Relaxed crystal structures

Cs2Li2TiO4 (Ibam), relaxed in r2SCAN:
{"group": "Ibam", "cell": {"a": 5.15, "b": 9.429, "c": 12.235}, "sites": [["Cs", "8j", 0.7348, 0.1275, 0], ["Ti", "4a", 0, 0, 0.25], ["Li", "8g", 0, 0.2878, 0.25], ["O", "16k", 0.1968, 0.1233, 0.1691]]}

CsLi3O2 (P-3m1), relaxed in r2SCAN:
{"group": "P-3m1", "cell": {"a": 3.505, "c": 6.934}, "sites": [["Cs", "1a", 0, 0, 0], ["O", "2d", "1/3", "2/3", 0.3412], ["Li", "2d", "1/3", "2/3", 0.6253], ["Li", "1b", 0, 0, 0.5]]}

CsLi3O2 (P63/mmc), relaxed in r2SCAN:
{"group": "P6_3/mmc", "cell": {"a": 3.508, "c": 16.458}, "sites": [["Cs", "2a", 0, 0, 0], ["O", "4f", "1/3", "2/3", 0.1412], ["Li", "2c", "1/3", "2/3", 0.25], ["Li", "4f", "1/3", "2/3", 0.6472]]}

CsLiY2O4 (R3m), relaxed in r2SCAN:
{"group": "R3m", "cell": {"a": 3.474, "c": 36.494}, "sites": [["Cs", "3a", 0, 0, 0], ["Li", "3a", 0, 0, 0.8291], ["Y", "3a", 0, 0, 0.4298], ["Y", "3a", 0, 0, 0.5738], ["O", "3a", 0, 0, 0.7338], ["O", "3a", 0, 0, 0.1297], ["O", "3a", 0, 0, 0.8787], ["O", "3a", 0, 0, 0.2737]]}

CsLiY2O4 (P2/m), relaxed in r2SCAN:
{"group": "P2/m", "cell": {"a": 6.069, "b": 3.444, "c": 12.223, "beta": 98.53}, "sites": [["Cs", "1c", 0, 0, 0.5], ["Cs", "1h", 0.5, 0.5, 0.5], ["Li", "2m", 0.2138, 0, 0.0268], ["Y", "2m", 0.5803, 0, 0.2119], ["Y", "2n", 0.0802, 0.5, 0.218], ["O", "2m", 0.8986, 0, 0.1228], ["O", "2n", 0.3681, 0.5, 0.1201], ["O", "2m", 0.2804, 0, 0.3114], ["O", "2n", 0.7691, 0.5, 0.3076]]}

CsLiTl2O4 (R3m), relaxed in r2SCAN:
{"group": "R3m", "cell": {"a": 3.463, "c": 36.187}, "sites": [["Cs", "3a", 0, 0, 0], ["Li", "3a", 0, 0, 0.8278], ["Tl", "3a", 0, 0, 0.4297], ["Tl", "3a", 0, 0, 0.5745], ["O", "3a", 0, 0, 0.7322], ["O", "3a", 0, 0, 0.1316], ["O", "3a", 0, 0, 0.8781], ["O", "3a", 0, 0, 0.2757]]}

CsLiY2O4 (P63mc), relaxed in r2SCAN:
{"group": "P6_3mc", "cell": {"a": 3.475, "c": 24.294}, "sites": [["Cs", "2b", "1/3", "2/3", 0], ["Li", "2b", "1/3", "2/3", 0.2566], ["Y", "2a", 0, 0, 0.1393], ["Y", "2a", 0, 0, 0.3555], ["O", "2b", "1/3", "2/3", 0.1821], ["O", "2b", "1/3", "2/3", 0.3997], ["O", "2b", "1/3", "2/3", 0.5893], ["O", "2b", "1/3", "2/3", 0.8057]]}

CsLiY2O4 (R-3m), relaxed in r2SCAN:
{"group": "R-3m", "cell": {"a": 3.453, "c": 35.47}, "sites": [["Cs", "3a", 0, 0, 0], ["Li", "3b", 0, 0, 0.5], ["Y", "6c", 0, 0, 0.764], ["O", "6c", 0, 0, 0.3983], ["O", "6c", 0, 0, 0.1296]]}

CsLiLu2O4 (P63mc), relaxed in r2SCAN:
{"group": "P6_3mc", "cell": {"a": 3.395, "c": 24.172}, "sites": [["Cs", "2b", "1/3", "2/3", 0], ["Li", "2b", "1/3", "2/3", 0.2569], ["Lu", "2a", 0, 0, 0.1394], ["Lu", "2a", 0, 0, 0.3552], ["O", "2b", "1/3", "2/3", 0.1819], ["O", "2b", "1/3", "2/3", 0.399], ["O", "2b", "1/3", "2/3", 0.59], ["O", "2b", "1/3", "2/3", 0.8057]]}

CsLiLu2O4 (R3m), relaxed in r2SCAN:
{"group": "R3m", "cell": {"a": 3.397, "c": 36.172}, "sites": [["Cs", "3a", 0, 0, 0], ["Li", "3a", 0, 0, 0.8288], ["Lu", "3a", 0, 0, 0.4302], ["Lu", "3a", 0, 0, 0.2403], ["O", "3a", 0, 0, 0.7344], ["O", "3a", 0, 0, 0.13], ["O", "3a", 0, 0, 0.8788], ["O", "3a", 0, 0, 0.6067]]}

Cs3Li2Y5O10 (R3m), relaxed in r2SCAN:
{"group": "R3m", "cell": {"a": 3.488, "c": 93.505}, "sites": [["Cs", "3a", 0, 0, 0], ["Cs", "3a", 0, 0, 0.7966], ["Cs", "3a", 0, 0, 0.2597], ["Li", "3a", 0, 0, 0.7299], ["Li", "3a", 0, 0, 0.1931], ["Y", "3a", 0, 0, 0.3708], ["Y", "3a", 0, 0, 0.427], ["Y", "3a", 0, 0, 0.5006], ["Y", "3a", 0, 0, 0.5568], ["Y", "3a", 0, 0, 0.6304], ["O", "3a", 0, 0, 0.6926], ["O", "3a", 0, 0, 0.0502], ["O", "3a", 0, 0, 0.7492], ["O", "3a", 0, 0, 0.1065], ["O", "3a", 0, 0, 0.1557], ["O", "3a", 0, 0, 0.8467], ["O", "3a", 0, 0, 0.2123], ["O", "3a", 0, 0, 0.903], ["O", "3a", 0, 0, 0.9522], ["O", "3a", 0, 0, 0.3099]]}

CsLiTl2O4 (P2/m), relaxed in r2SCAN:
{"group": "P2/m", "cell": {"a": 6.065, "b": 3.426, "c": 12.138, "beta": 98.61}, "sites": [["Cs", "1c", 0, 0, 0.5], ["Cs", "1h", 0.5, 0.5, 0.5], ["Li", "2m", 0.2267, 0, 0.0294], ["Tl", "2m", 0.5827, 0, 0.2134], ["Tl", "2n", 0.0802, 0.5, 0.2193], ["O", "2m", 0.8962, 0, 0.1207], ["O", "2n", 0.3689, 0.5, 0.1157], ["O", "2m", 0.2796, 0, 0.3165], ["O", "2n", 0.7714, 0.5, 0.3135]]}

Cs3Li2Y5O10 (P3m1), relaxed in r2SCAN:
{"group": "P3m1", "cell": {"a": 3.487, "c": 31.2}, "sites": [["Cs", "1a", 0, 0, 0], ["Cs", "1c", "2/3", "1/3", 0.3895], ["Cs", "1b", "1/3", "2/3", 0.7791], ["Li", "1c", "2/3", "1/3", 0.1896], ["Li", "1b", "1/3", "2/3", 0.5791], ["Y", "1b", "1/3", "2/3", 0.1123], ["Y", "1b", "1/3", "2/3", 0.2808], ["Y", "1a", 0, 0, 0.5018], ["Y", "1a", 0, 0, 0.6703], ["Y", "1c", "2/3", "1/3", 0.8914], ["O", "1c", "2/3", "1/3", 0.0777], ["O", "1a", 0, 0, 0.1506], ["O", "1c", "2/3", "1/3", 0.2473], ["O", "1a", 0, 0, 0.3192], ["O", "1b", "1/3", "2/3", 0.4672], ["O", "1c", "2/3", "1/3", 0.5401], ["O", "1b", "1/3", "2/3", 0.6369], ["O", "1c", "2/3", "1/3", 0.7087], ["O", "1a", 0, 0, 0.8568], ["O", "1b", "1/3", "2/3", 0.9297]]}
